Relaxed structures: P4/nmm PrOI(001) on F-43m InP(100)

2 cells of PrOI(001) on 2 of InP(100), with [1-10] along [001]; the film is strained by +1.4% and +1.4% in the plane and +1.1% along its normal. The learned potential PET-MAD placed the film on the substrate, for up to three pairs of terminations. DFT then relaxed up to 6 Å on each side of the interface, with the rest of the substrate held and the rest of the film rigid, and the same atoms of each slab alone.

The strained slab of P4/nmm PrOI(001) alone (8 I, 8 O and 8 Pr atoms), relaxed in r2SCAN+rVV10:
24
Lattice="4.162 4.162 0 -4.162 4.162 0 0 0 28.8" pbc="T T F"
I -0.003 2.081 6.699
I -0.003 6.243 6.699
Pr -2.084 4.162 8.572
Pr 2.078 4.162 8.572
O 2.078 2.081 9.725
O -0.003 4.162 9.726
O 4.159 4.162 9.726
O 2.078 6.244 9.725
Pr -0.003 2.082 10.88
Pr -0.003 6.244 10.88
I -2.084 4.162 12.747
I 2.078 4.162 12.747
I -0.003 2.081 16.052
I -0.003 6.243 16.052
Pr -2.084 4.162 17.921
Pr 2.078 4.162 17.921
O 2.078 2.081 19.11
O -0.005 4.163 19.109
O 4.157 4.163 19.109
O 2.078 6.243 19.11
Pr -0.008 2.081 20.291
Pr -0.008 6.243 20.291
I -2.09 4.164 22.206
I 2.073 4.164 22.206

The interface (8 I, 16 In, 8 O, 16 P and 8 Pr atoms), relaxed in r2SCAN+rVV10:
56
Lattice="4.162 4.162 0 -4.162 4.162 0 0 0 56" pbc="T T F"
P 0.004 6.188 7.002
In -1.606 6.25 8.824
In 1.603 6.253 8.834
P -2.086 4.17 10.236
P 2.081 4.167 10.232
In -0.003 0.025 11.731
In -0.002 4.137 11.727
P 0 2.081 13.195
P 0 6.243 13.195
In -2.081 2.081 14.667
In 2.081 2.081 14.667
P -2.081 4.162 16.138
P 2.081 4.162 16.138
In 0 0 17.61
In 0 4.162 17.61
P 0 2.081 19.081
P 0 6.243 19.081
In -2.081 2.081 20.553
In 2.081 2.081 20.553
P -2.081 4.162 22.024
P 2.081 4.162 22.024
In 0 0 23.496
In 0 4.162 23.496
P 0 2.081 24.967
P 0 6.243 24.967
In 2.072 6.244 26.407
In -2.065 6.245 26.475
P -2.171 4.117 27.925
P 1.991 4.21 27.926
In -0.121 0.448 29.358
In -0.122 3.72 29.359
P 0.682 2.084 30.976
I -1.973 4.138 33.546
I 2.189 4.175 33.546
Pr 0.1 2.075 35.391
Pr 0.1 6.237 35.408
O -1.981 2.075 36.556
O -4.063 4.157 36.554
O 0.099 4.155 36.554
O -1.983 6.237 36.552
Pr -1.982 4.156 37.708
Pr 2.18 4.156 37.708
I 0.098 2.074 39.575
I 0.098 6.236 39.575
I -1.982 4.155 42.88
I 2.18 4.155 42.88
Pr 0.099 2.074 44.749
Pr 0.099 6.236 44.749
O -1.984 2.075 45.937
O -4.064 4.156 45.939
O 0.099 4.156 45.939
O -1.984 6.237 45.937
Pr -1.988 4.155 47.119
Pr 2.174 4.155 47.119
I 0.093 2.077 49.034
I 0.093 6.239 49.034
